Relaxed structures from a DFT study of Sr in place of Hf at the 180° domain wall on (010) in polar orthorhombic (Pca21) HfO2

They can include metastable forms and reference structures, such as a clean host or a free molecule. Learned potentials proposed many of the starting structures, and made any amorphous part.

The defect with the wall at one place (Hf55O112Sr, charge -2), relaxed in r2SCAN+rVV10:
168
Lattice="5.0433 5.2312 0 -5.0433 5.2312 0 0.0001 0.0002 35.0619" pbc="T T T"
O -1.309 1.375 0.269
O -3.831 6.47 0.269
O 1.212 6.471 0.268
O -1.309 6.606 0.268
Hf 0.001 2.794 1.156
Hf -2.521 5.051 1.157
Hf 2.522 5.051 1.156
Hf 0 8.025 1.157
O -3.163 3.281 2.137
O 1.881 3.281 2.136
O -0.641 4.564 2.136
O -0.641 9.795 2.137
O -0.618 1.951 2.908
O -3.14 5.894 2.908
O 1.903 5.894 2.908
O -0.619 7.182 2.908
Hf 0.035 0.175 3.845
Hf 0.035 5.406 3.845
Hf -2.487 7.669 3.845
Hf 2.557 7.669 3.845
O -1.229 3.85 4.798
O -3.751 3.993 4.798
O 1.293 3.993 4.798
O -1.229 9.081 4.798
O 1.297 1.378 5.229
O -1.225 6.465 5.228
O 3.819 6.465 5.228
O 1.297 6.609 5.228
Hf 0.038 2.79 6.166
Hf -2.484 5.053 6.165
Hf 2.56 5.053 6.165
Hf 0.038 8.021 6.166
O -3.133 3.278 7.118
O 1.91 3.278 7.118
O -0.612 4.564 7.118
O -0.612 9.796 7.118
O -0.623 1.949 7.89
O -3.145 5.893 7.89
O 1.899 5.893 7.89
O -0.623 7.18 7.89
Hf 0.021 0.177 8.854
Hf 0.021 5.408 8.854
Hf -2.501 7.665 8.854
Hf 2.542 7.665 8.854
O 1.237 3.856 9.758
O -1.284 3.985 9.758
O 3.759 3.986 9.757
O 1.237 9.087 9.758
O 1.271 1.364 10.216
O -1.251 6.477 10.215
O 3.793 6.478 10.215
O 1.271 6.595 10.215
Hf -0.027 2.792 11.158
Hf -2.549 5.048 11.158
Hf 2.495 5.048 11.157
Hf -0.027 8.024 11.158
O -1.904 3.273 12.085
O 3.139 3.272 12.082
O 0.619 4.567 12.085
O 0.617 9.799 12.084
O 0.623 1.941 12.855
O -1.898 5.901 12.854
O 3.148 5.9 12.854
O 0.625 7.17 12.853
Hf -0.028 0.168 13.847
Hf -0.029 5.4 13.846
Hf -2.55 7.671 13.846
Hf 2.495 7.668 13.846
O 3.742 3.997 14.747
O 1.224 9.07 14.745
O 1.222 3.842 14.756
O -1.299 3.998 14.752
O -1.272 1.377 15.179
O -3.791 6.462 15.172
O 1.252 6.455 15.171
O -1.271 6.61 15.172
Hf -0.021 2.784 16.172
Hf -2.55 5.053 16.173
Hf 2.501 5.052 16.177
Hf -0.021 8.018 16.171
O -1.872 3.282 17.084
O 0.657 4.544 17.104
O -1.872 8.51 17.084
O 0.629 9.799 17.064
O 0.675 1.921 17.831
O -1.83 5.916 17.824
O 3.209 5.899 17.842
O 0.697 7.132 17.808
Hf 0.025 0.152 18.876
Hf 0.011 5.41 18.861
Hf -2.514 7.675 18.858
Hf 2.552 7.66 18.853
O 1.289 9.076 19.605
O -1.249 3.978 19.74
O 1.271 3.864 19.761
O 3.786 3.971 19.756
O -1.235 1.348 20.222
O -3.739 6.486 20.153
O 1.28 6.503 20.183
O -1.24 6.608 20.167
Hf 0.01 2.8 21.187
Hf -2.482 5.041 21.169
Hf 2.492 5.058 21.193
Hf 0.011 8.042 21.172
O -4.288 4.54 21.838
O 0.567 4.656 22.033
O -1.834 3.284 22.146
O -1.794 8.6 22.172
O 0.793 2.11 22.818
O -1.88 5.916 22.893
O 2.843 5.951 22.9
O 0.545 7.292 22.972
Sr -0.022 0.098 23.808
Hf 0.006 5.42 23.857
Hf -2.52 7.672 23.909
Hf 2.492 7.679 23.918
O 1.224 3.907 24.807
O -1.259 4.004 24.835
O 3.677 3.855 24.993
O 1.325 8.971 25.03
O 1.213 6.438 25.277
O -1.246 6.539 25.273
O -1.364 1.444 25.366
O 1.337 1.388 25.419
Hf -0.012 2.793 26.185
Hf -2.547 5.063 26.205
Hf 2.502 5.061 26.201
Hf -0.041 7.988 26.226
O 0.678 4.543 27.227
O -4.395 4.56 27.246
O 3.201 3.327 27.319
O -1.824 3.354 27.28
O 0.598 1.961 28.007
O -1.883 5.922 27.972
O 3.138 5.913 27.985
O 0.647 7.165 27.98
Hf -0.065 0.178 28.889
Hf -0.052 5.4 28.885
Hf -2.59 7.672 28.908
Hf 2.482 7.683 28.89
O 1.221 3.854 29.91
O -1.294 4.011 29.919
O 3.746 4.012 29.929
O 1.225 9.077 29.904
O -1.34 1.399 30.332
O -3.863 6.454 30.34
O 1.183 6.458 30.326
O -1.335 6.621 30.325
Hf -0.058 2.789 31.228
Hf -2.58 5.061 31.227
Hf 2.462 5.067 31.228
Hf -0.056 8.019 31.222
O -1.92 3.292 32.234
O 3.12 3.291 32.234
O 0.602 4.554 32.235
O 0.605 9.782 32.236
O 0.59 1.956 33.003
O -1.93 5.891 33.001
O 3.115 5.891 33.002
O 0.593 7.186 32.999
Hf -0.051 0.18 33.915
Hf -0.052 5.413 33.915
Hf -2.574 7.667 33.914
Hf 2.469 7.666 33.915
O -1.275 3.867 34.872
O -3.797 3.979 34.873
O 1.246 3.98 34.872
O -1.275 9.098 34.872

The defect with the wall at one place (Hf55O112Sr, charge -2), relaxed in r2SCAN+rVV10:
168
Lattice="5.0433 5.2312 0 -5.0433 5.2312 0 0.0001 0.0002 35.0619" pbc="T T T"
O -1.21 1.362 0.206
O -3.731 6.477 0.206
O 1.312 6.476 0.206
O -1.21 6.593 0.206
Hf 0.088 2.791 1.149
Hf -2.434 5.047 1.148
Hf 2.61 5.047 1.149
Hf 0.088 8.023 1.149
O -3.078 3.271 2.074
O 1.965 3.272 2.076
O -0.558 4.566 2.076
O -0.556 9.798 2.075
O -0.562 1.94 2.846
O -3.087 5.899 2.845
O 1.959 5.9 2.844
O -0.564 7.169 2.844
Hf 0.089 0.167 3.838
Hf 0.09 5.399 3.837
Hf -2.433 7.667 3.837
Hf 2.611 7.67 3.837
O -1.161 3.841 4.747
O -3.681 3.996 4.738
O 1.361 3.997 4.743
O -1.162 9.069 4.736
O -1.191 6.454 5.162
O 3.853 6.46 5.163
O -3.711 6.607 5.17
O 1.333 6.609 5.163
Hf 0.083 2.783 6.163
Hf -2.44 5.051 6.168
Hf 2.611 5.052 6.164
Hf 0.083 8.017 6.162
O -3.111 3.278 7.075
O 1.933 3.281 7.075
O -0.596 4.543 7.095
O -0.568 9.798 7.056
O -0.614 1.92 7.822
O -3.147 5.898 7.833
O 1.891 5.915 7.815
O -0.636 7.131 7.799
Hf -2.491 7.659 8.844
Hf 2.575 7.674 8.849
Hf 0.036 0.151 8.867
Hf 0.051 5.409 8.852
O -1.228 9.075 9.596
O -3.725 3.971 9.747
O 1.311 3.977 9.732
O -1.209 3.863 9.752
O 3.801 6.485 10.144
O 1.296 1.348 10.213
O -1.218 6.502 10.174
O 1.301 6.608 10.158
Hf 0.052 2.8 11.178
Hf 2.543 5.041 11.16
Hf -2.431 5.057 11.184
Hf 0.05 8.041 11.163
O 4.349 4.539 11.83
O -0.507 4.655 12.025
O 1.894 3.284 12.138
O -3.188 3.368 12.163
O -0.732 2.109 12.809
O 1.94 5.915 12.884
O -2.783 5.951 12.89
O -0.484 7.291 12.962
Sr 0.082 0.097 13.799
Hf 0.055 5.419 13.848
Hf -2.432 7.678 13.909
Hf 2.581 7.671 13.9
O -1.163 3.906 14.798
O 1.32 4.003 14.826
O -3.616 3.854 14.985
O -1.264 8.97 15.021
O -1.152 6.437 15.268
O 1.307 6.538 15.264
O -1.276 1.387 15.41
O -3.619 6.675 15.357
Hf 0.073 2.792 16.176
Hf -2.441 5.06 16.192
Hf 2.608 5.062 16.196
Hf 0.102 7.987 16.217
O -0.618 4.542 17.218
O -0.588 9.79 17.237
O -3.14 3.326 17.31
O 1.884 3.353 17.271
O -0.537 1.96 17.998
O -3.078 5.912 17.976
O 1.943 5.921 17.963
O -0.586 7.163 17.971
Hf 0.126 0.177 18.88
Hf 0.113 5.399 18.876
Hf -2.421 7.682 18.88
Hf 2.65 7.671 18.899
O -1.16 3.853 19.901
O -3.685 4.01 19.92
O 1.355 4.01 19.91
O -1.164 9.076 19.895
O -1.12 1.221 20.331
O -1.122 6.456 20.317
O -3.642 6.629 20.323
O 1.395 6.619 20.316
Hf 0.119 2.787 21.219
Hf -2.401 5.066 21.219
Hf 2.641 5.06 21.218
Hf 0.117 8.018 21.213
O -3.059 3.289 22.225
O 1.981 3.291 22.225
O -0.541 4.553 22.226
O -0.544 9.781 22.226
O -0.529 1.955 22.994
O -3.054 5.889 22.993
O 1.991 5.889 22.992
O -0.532 7.185 22.99
Hf 0.112 0.178 23.906
Hf 0.113 5.412 23.906
Hf -2.408 7.665 23.907
Hf 2.635 7.666 23.905
O -3.707 3.865 24.863
O 1.336 3.865 24.863
O -1.185 3.979 24.863
O -1.186 9.209 24.864
O -1.151 1.238 25.321
O -1.152 6.47 25.321
O -3.673 6.605 25.321
O 1.37 6.605 25.321
Hf 0.06 2.793 26.209
Hf -2.462 5.05 26.209
Hf 2.582 5.05 26.209
Hf 0.06 8.024 26.21
O -1.82 3.279 27.189
O -4.341 4.563 27.189
O 0.702 4.563 27.189
O -1.82 8.511 27.189
O 0.679 1.95 27.96
O -1.842 5.893 27.96
O 3.201 5.893 27.961
O 0.679 7.181 27.96
Hf 0.026 0.173 28.898
Hf 0.026 5.405 28.898
Hf -2.496 7.668 28.898
Hf 2.548 7.668 28.898
O 1.29 3.849 29.851
O -1.232 3.992 29.851
O 3.812 3.992 29.851
O 1.29 9.08 29.851
O -1.236 1.377 30.281
O -3.758 6.464 30.281
O 1.286 6.464 30.281
O -1.236 6.608 30.281
Hf 0.023 2.788 31.219
Hf -2.499 5.052 31.218
Hf 2.545 5.052 31.219
Hf 0.023 8.02 31.219
O -1.849 3.277 32.171
O -4.37 4.563 32.171
O 0.673 4.563 32.171
O -1.849 8.508 32.171
O 0.684 1.948 32.943
O -1.837 5.892 32.943
O 3.206 5.892 32.943
O 0.684 7.179 32.943
Hf 0.041 0.176 33.907
Hf 0.04 5.407 33.907
Hf -2.481 7.664 33.907
Hf 2.562 7.664 33.907
O -1.176 3.855 34.811
O -3.698 3.985 34.81
O 1.345 3.984 34.811
O -1.176 9.086 34.81

The defect with the wall at one place (Hf55O112Sr, charge -2), relaxed in r2SCAN+rVV10:
168
Lattice="5.0433 5.2312 0 -5.0433 5.2312 0 0.0001 0.0002 35.0619" pbc="T T T"
O -1.287 1.368 0.24
O -3.808 6.472 0.24
O 1.235 6.472 0.24
O -1.287 6.599 0.24
Hf 0.02 2.792 1.155
Hf -2.502 5.047 1.154
Hf 2.541 5.047 1.154
Hf 0.019 8.023 1.154
O -3.142 3.273 2.107
O 1.902 3.273 2.107
O -0.62 4.565 2.107
O -0.62 9.796 2.107
O -0.609 1.943 2.879
O -3.131 5.895 2.878
O 1.912 5.895 2.879
O -0.609 7.174 2.879
Hf 0.046 0.17 3.843
Hf 0.046 5.401 3.843
Hf -2.476 7.668 3.843
Hf 2.567 7.668 3.843
O -1.209 3.845 4.769
O -3.731 3.992 4.769
O 1.312 3.992 4.769
O -1.209 9.076 4.769
O 1.301 1.374 5.199
O -1.22 6.464 5.199
O 3.823 6.464 5.2
O 1.302 6.604 5.199
Hf 0.051 2.788 6.165
Hf -2.47 5.049 6.164
Hf 2.574 5.049 6.163
Hf 0.052 8.019 6.164
O -3.118 3.27 7.088
O 1.923 3.272 7.09
O -0.598 4.565 7.09
O -0.597 9.797 7.089
O -0.62 1.941 7.864
O -3.143 5.895 7.862
O 1.901 5.895 7.86
O -0.621 7.173 7.861
Hf 0.026 0.172 8.854
Hf 0.026 5.404 8.853
Hf -2.495 7.664 8.852
Hf 2.548 7.662 8.851
O 1.239 3.852 9.734
O -1.282 3.987 9.73
O 3.759 3.987 9.725
O 1.24 9.079 9.723
O 1.274 1.36 10.188
O -1.249 6.477 10.188
O 3.795 6.478 10.193
O 1.274 6.586 10.187
Hf -0.02 2.791 11.157
Hf -2.547 5.044 11.157
Hf 2.504 5.044 11.161
Hf -0.019 8.024 11.155
O -1.902 3.262 12.048
O 3.142 3.259 12.048
O 0.602 9.816 12.03
O 0.627 4.561 12.068
O 0.632 1.938 12.838
O -1.871 5.898 12.831
O 3.167 5.88 12.849
O 0.654 7.147 12.815
Hf -0.002 5.411 13.847
Hf -2.526 7.671 13.843
Hf 2.54 7.656 13.838
Hf 0.013 0.154 13.861
O 1.283 9.084 14.581
O 1.263 3.869 14.739
O -1.257 3.97 14.72
O 3.779 3.963 14.734
O -3.748 6.49 15.142
O -1.243 1.343 15.21
O 1.272 6.507 15.172
O -1.249 6.603 15.155
Hf 0.003 2.799 16.168
Hf -2.49 5.039 16.15
Hf 2.485 5.057 16.176
Hf 0.004 8.04 16.153
O -4.298 4.54 16.816
O 0.559 4.655 17.013
O -1.843 3.282 17.127
O 3.24 3.366 17.152
O 0.785 2.112 17.803
O -1.888 5.912 17.876
O 2.834 5.947 17.884
O 0.537 7.293 17.955
Sr -0.024 0.096 18.789
Hf 0.003 5.419 18.838
Hf -2.524 7.67 18.891
Hf 2.489 7.677 18.9
O 1.223 3.906 19.789
O -1.26 4.002 19.816
O 3.675 3.853 19.975
O 1.323 8.97 20.012
O -1.365 1.444 20.347
O 1.212 6.436 20.258
O -1.247 6.538 20.254
O 1.336 1.385 20.4
Hf -0.012 2.791 21.166
Hf -2.546 5.061 21.187
Hf 2.502 5.06 21.182
Hf -0.041 7.986 21.208
O 0.684 4.539 22.211
O -4.388 4.556 22.23
O 3.208 3.329 22.304
O -1.818 3.355 22.263
O 0.602 1.958 22.987
O -1.878 5.922 22.951
O 3.143 5.912 22.964
O 0.652 7.162 22.96
Hf -0.064 0.176 23.87
Hf -0.049 5.397 23.866
Hf -2.588 7.671 23.889
Hf 2.484 7.682 23.87
O 1.225 3.847 24.898
O -1.289 4.014 24.907
O 3.751 4.015 24.918
O 1.23 9.07 24.892
O -1.338 1.405 25.31
O -3.86 6.444 25.317
O 1.185 6.447 25.304
O -1.332 6.627 25.303
Hf -0.05 2.783 26.213
Hf -2.572 5.063 26.212
Hf 2.47 5.069 26.213
Hf -0.048 8.014 26.207
O -1.882 3.309 27.241
O 3.159 3.307 27.241
O 0.64 4.534 27.242
O 0.643 9.762 27.242
O 0.617 1.935 27.965
O -1.903 5.908 27.963
O 3.142 5.908 27.965
O 0.62 7.165 27.961
Hf -0.059 0.17 28.898
Hf -0.06 5.403 28.898
Hf -2.582 7.673 28.898
Hf 2.461 7.672 28.899
O 1.213 3.843 29.889
O -1.309 4 29.888
O 3.735 4 29.888
O 1.213 9.073 29.889
O -1.331 1.386 30.307
O -3.852 6.456 30.307
O 1.191 6.457 30.306
O -1.331 6.617 30.306
Hf -0.058 2.785 31.226
Hf -2.58 5.057 31.227
Hf 2.463 5.057 31.226
Hf -0.059 8.017 31.227
O -1.921 3.285 32.207
O 3.122 3.285 32.207
O 0.601 4.556 32.207
O 0.601 9.787 32.207
O 0.606 1.951 32.974
O -1.915 5.89 32.974
O 3.128 5.89 32.975
O 0.606 7.182 32.974
Hf -0.036 0.177 33.915
Hf -0.036 5.409 33.915
Hf -2.558 7.663 33.915
Hf 2.486 7.663 33.915
O -1.254 3.859 34.844
O -3.776 3.981 34.844
O 1.268 3.981 34.844
O -1.254 9.09 34.844

The defect with the wall at one place (Hf55O112Sr, charge -2), relaxed in r2SCAN+rVV10:
168
Lattice="5.0433 5.2312 0 -5.0433 5.2312 0 0.0001 0.0002 35.0619" pbc="T T T"
O -1.278 1.368 0.239
O -3.799 6.472 0.239
O 1.244 6.472 0.239
O -1.278 6.599 0.239
Hf 0.029 2.792 1.155
Hf -2.492 5.047 1.154
Hf 2.551 5.047 1.154
Hf 0.029 8.024 1.154
O -3.133 3.275 2.109
O 1.911 3.275 2.109
O -0.611 4.564 2.109
O -0.612 9.795 2.109
O -0.597 1.941 2.877
O -3.119 5.897 2.877
O 1.924 5.897 2.877
O -0.597 7.172 2.877
Hf 0.063 0.168 3.843
Hf 0.062 5.399 3.842
Hf -2.459 7.669 3.842
Hf 2.584 7.669 3.842
O -1.19 3.839 4.775
O -3.712 3.997 4.776
O 1.331 3.997 4.776
O -1.19 9.071 4.776
O 1.319 1.38 5.195
O -1.203 6.457 5.196
O 3.84 6.456 5.196
O 1.319 6.611 5.196
Hf 0.067 2.784 6.169
Hf -2.454 5.052 6.168
Hf 2.589 5.052 6.168
Hf 0.068 8.014 6.17
O -3.125 3.286 7.114
O 1.916 3.287 7.116
O -0.604 4.549 7.112
O -0.606 9.779 7.115
O -0.62 1.92 7.844
O -3.141 5.917 7.842
O 1.905 5.915 7.844
O -0.617 7.151 7.845
Hf 0.064 0.165 8.855
Hf 0.066 5.392 8.857
Hf -2.457 7.671 8.857
Hf 2.585 7.671 8.858
O -1.173 3.834 9.759
O -3.703 4.001 9.752
O 1.345 3.997 9.766
O -1.178 9.066 9.77
O 1.315 1.377 10.181
O -1.204 6.457 10.184
O 3.838 6.458 10.188
O 1.316 6.598 10.183
Hf 0.071 2.782 11.187
Hf -2.445 5.044 11.18
Hf 2.602 5.043 11.184
Hf 0.083 8.019 11.183
O -3.061 3.236 12.035
O 1.935 3.27 12.083
O -0.577 4.56 12.092
O -0.575 9.79 12.098
O -3.131 5.897 12.84
O -0.613 7.157 12.847
O -0.599 1.922 12.868
O 1.903 5.885 12.864
Hf 2.57 7.645 13.846
Hf 0.051 0.154 13.903
Hf 0.03 5.406 13.875
Hf -2.486 7.667 13.857
O 1.27 9.05 14.573
O 1.255 3.866 14.744
O -1.269 3.974 14.727
O 3.766 3.964 14.735
O 1.291 1.383 15.163
O -1.25 6.488 15.184
O 3.796 6.47 15.241
O 1.274 6.606 15.2
Hf -0.015 8.044 16.148
Hf -0.015 2.8 16.171
Hf -2.504 5.028 16.163
Hf 2.462 5.051 16.184
O -4.364 4.586 16.758
O 0.511 4.671 16.998
O -1.897 3.267 17.116
O 3.196 3.35 17.14
O 0.733 2.138 17.834
O -1.935 5.898 17.897
O 2.781 5.923 17.914
O 0.5 7.318 17.967
Sr -0.036 0.092 18.782
Hf -0.012 5.427 18.84
Hf -2.547 7.672 18.895
Hf 2.473 7.671 18.91
O 1.21 3.916 19.793
O -1.27 4 19.812
O 3.662 3.851 19.972
O 1.313 8.974 20.012
O -1.373 1.439 20.35
O 1.198 6.444 20.265
O -1.259 6.537 20.256
O 1.322 1.387 20.403
Hf -0.024 2.794 21.167
Hf -2.557 5.063 21.186
Hf 2.492 5.062 21.182
Hf -0.053 7.989 21.209
O 0.672 4.542 22.212
O 0.643 9.79 22.229
O 3.195 3.331 22.302
O -1.83 3.356 22.261
O 0.592 1.962 22.989
O -1.888 5.922 22.952
O 3.132 5.913 22.966
O 0.64 7.166 22.962
Hf -0.071 0.179 23.871
Hf -0.057 5.4 23.867
Hf -2.596 7.672 23.889
Hf 2.477 7.683 23.871
O 1.22 3.849 24.898
O -1.295 4.015 24.906
O 3.745 4.016 24.917
O 1.224 9.072 24.892
O -1.344 1.407 25.311
O -3.866 6.446 25.317
O 1.18 6.45 25.304
O -1.338 6.629 25.303
Hf -0.054 2.785 26.213
Hf -2.576 5.064 26.212
Hf 2.466 5.071 26.213
Hf -0.053 8.015 26.207
O -1.885 3.311 27.241
O 3.156 3.309 27.241
O 0.637 4.535 27.242
O 0.64 9.763 27.242
O 0.615 1.937 27.965
O -1.904 5.909 27.963
O 3.141 5.909 27.965
O 0.618 7.167 27.961
Hf -0.059 0.172 28.898
Hf -0.06 5.405 28.899
Hf -2.582 7.674 28.898
Hf 2.461 7.673 28.899
O 1.214 3.844 29.888
O -1.307 4.001 29.888
O 3.736 4.001 29.888
O 1.214 9.075 29.889
O -1.329 1.387 30.306
O -3.851 6.456 30.306
O 1.193 6.457 30.305
O -1.329 6.619 30.306
Hf -0.056 2.786 31.227
Hf -2.577 5.058 31.227
Hf 2.466 5.058 31.226
Hf -0.056 8.017 31.227
O -1.916 3.286 32.207
O 3.127 3.286 32.207
O 0.605 4.557 32.207
O 0.605 9.788 32.207
O 0.613 1.952 32.974
O -1.909 5.891 32.974
O 3.134 5.891 32.974
O 0.613 7.183 32.974
Hf -0.028 0.178 33.915
Hf -0.028 5.409 33.915
Hf -2.55 7.663 33.915
Hf 2.493 7.663 33.915
O -1.245 3.859 34.844
O -3.767 3.982 34.844
O 1.276 3.982 34.844
O -1.245 9.09 34.844

The defect with the wall at one place (Hf55O112Sr, charge -2), relaxed in r2SCAN+rVV10:
168
Lattice="5.0433 5.2312 0 -5.0433 5.2312 0 0.0001 0.0002 35.0619" pbc="T T T"
O -1.23 1.369 0.235
O -3.752 6.473 0.235
O 1.292 6.473 0.235
O -1.23 6.6 0.235
Hf 0.075 2.793 1.15
Hf -2.446 5.049 1.149
Hf 2.597 5.048 1.149
Hf 0.075 8.024 1.15
O -3.088 3.276 2.104
O 1.955 3.276 2.104
O -0.567 4.565 2.104
O -0.567 9.796 2.104
O -0.555 1.944 2.873
O -3.077 5.897 2.872
O 1.966 5.897 2.873
O -0.555 7.175 2.873
Hf 0.101 0.171 3.837
Hf 0.101 5.402 3.837
Hf -2.42 7.67 3.837
Hf 2.623 7.67 3.837
O -1.154 3.842 4.771
O -3.676 3.998 4.77
O 1.367 3.998 4.771
O -1.154 9.073 4.77
O -1.167 1.227 5.191
O -1.167 6.457 5.19
O -3.688 6.614 5.19
O 1.355 6.614 5.19
Hf 0.101 2.785 6.163
Hf -2.421 5.055 6.163
Hf 2.623 5.055 6.163
Hf 0.101 8.016 6.163
O -3.096 3.29 7.109
O 1.946 3.291 7.111
O -0.577 4.548 7.111
O -0.574 9.78 7.109
O -0.589 1.922 7.838
O -3.114 5.918 7.836
O 1.932 5.919 7.836
O -0.591 7.152 7.835
Hf 0.094 5.396 8.85
Hf -2.43 7.671 8.849
Hf 2.615 7.675 8.849
Hf 0.093 0.164 8.85
O -1.15 3.833 9.767
O -3.67 4.005 9.758
O 1.371 4.005 9.763
O -1.152 9.062 9.756
O -1.181 1.226 10.173
O -1.182 6.45 10.171
O -3.701 6.612 10.18
O 1.342 6.615 10.173
Hf 0.096 2.783 11.18
Hf -2.427 5.052 11.183
Hf 2.625 5.052 11.18
Hf 0.096 8.018 11.178
O -3.097 3.279 12.092
O 1.949 3.28 12.09
O -0.582 4.544 12.112
O -0.554 9.799 12.073
O -0.599 1.918 12.836
O -3.133 5.9 12.848
O 1.905 5.919 12.828
O -0.622 7.129 12.812
Hf 0.058 0.15 13.883
Hf 0.071 5.41 13.867
Hf -2.47 7.658 13.859
Hf 2.595 7.675 13.864
O -1.206 9.077 14.611
O 1.332 3.975 14.737
O -1.188 3.865 14.766
O -3.701 3.969 14.764
O -1.193 6.507 15.191
O 3.825 6.49 15.161
O -3.722 6.572 15.231
O 1.326 6.607 15.174
Hf 0.081 2.799 16.189
Hf 2.572 5.034 16.166
Hf -2.396 5.056 16.199
Hf 0.077 8.046 16.18
O 4.386 4.551 16.839
O -0.464 4.657 17.023
O 1.944 3.267 17.122
O -3.154 3.372 17.182
O -0.68 2.118 17.84
O 1.96 5.901 17.89
O -2.707 5.95 17.92
O -0.441 7.309 17.991
Sr -4.874 5.32 18.8
Hf 0.054 5.426 18.859
Hf 2.606 7.622 18.905
Hf -2.403 7.703 18.921
O 1.292 3.899 19.783
O -1.189 4.001 19.819
O 1.436 8.941 20.022
O -1.261 9.105 19.968
O -1.149 6.465 20.299
O 1.308 6.496 20.266
O -1.251 1.355 20.391
O -3.59 6.69 20.391
Hf 0.056 2.792 21.164
Hf -2.468 5.051 21.194
Hf 2.582 5.057 21.191
Hf 0.052 7.986 21.21
O 0.74 4.548 22.204
O -4.331 4.568 22.215
O -1.756 3.344 22.262
O -1.774 8.552 22.29
O 0.666 1.96 22.987
O -1.821 5.91 22.971
O 3.194 5.899 22.988
O 0.712 7.17 22.973
Hf 0.006 0.177 23.871
Hf 0.02 5.398 23.869
Hf -2.517 7.669 23.886
Hf 2.554 7.678 23.879
O 1.295 3.85 24.895
O -1.219 4.01 24.906
O 3.821 4.01 24.913
O 1.299 9.075 24.888
O -1.264 1.402 25.316
O -3.789 6.448 25.317
O 1.257 6.452 25.309
O -1.261 6.625 25.307
Hf 0.021 2.785 26.212
Hf -2.502 5.064 26.209
Hf 2.541 5.067 26.21
Hf 0.021 8.015 26.205
O -1.816 3.309 27.239
O -4.335 4.534 27.239
O 0.707 4.536 27.24
O -1.818 8.538 27.239
O 0.681 1.936 27.965
O -1.84 5.908 27.963
O 3.205 5.908 27.964
O 0.682 7.168 27.962
Hf 0.005 0.171 28.896
Hf 0.004 5.404 28.896
Hf -2.517 7.673 28.896
Hf 2.526 7.673 28.896
O 1.277 3.844 29.885
O -1.245 4 29.885
O 3.799 4 29.885
O 1.277 9.075 29.885
O -1.267 1.386 30.304
O -3.789 6.457 30.305
O 1.255 6.458 30.304
O -1.267 6.617 30.304
Hf 0.004 2.786 31.222
Hf -2.518 5.057 31.223
Hf 2.526 5.057 31.223
Hf 0.004 8.018 31.223
O -1.861 3.285 32.203
O -4.382 4.558 32.203
O 0.661 4.558 32.203
O -1.861 8.516 32.203
O 0.664 1.952 32.971
O -1.857 5.891 32.971
O 3.186 5.891 32.971
O 0.664 7.183 32.971
Hf 0.022 0.178 33.91
Hf 0.022 5.409 33.91
Hf -2.5 7.664 33.91
Hf 2.544 7.664 33.91
O -1.197 3.86 34.84
O -3.718 3.982 34.84
O 1.325 3.982 34.84
O -1.197 9.091 34.84
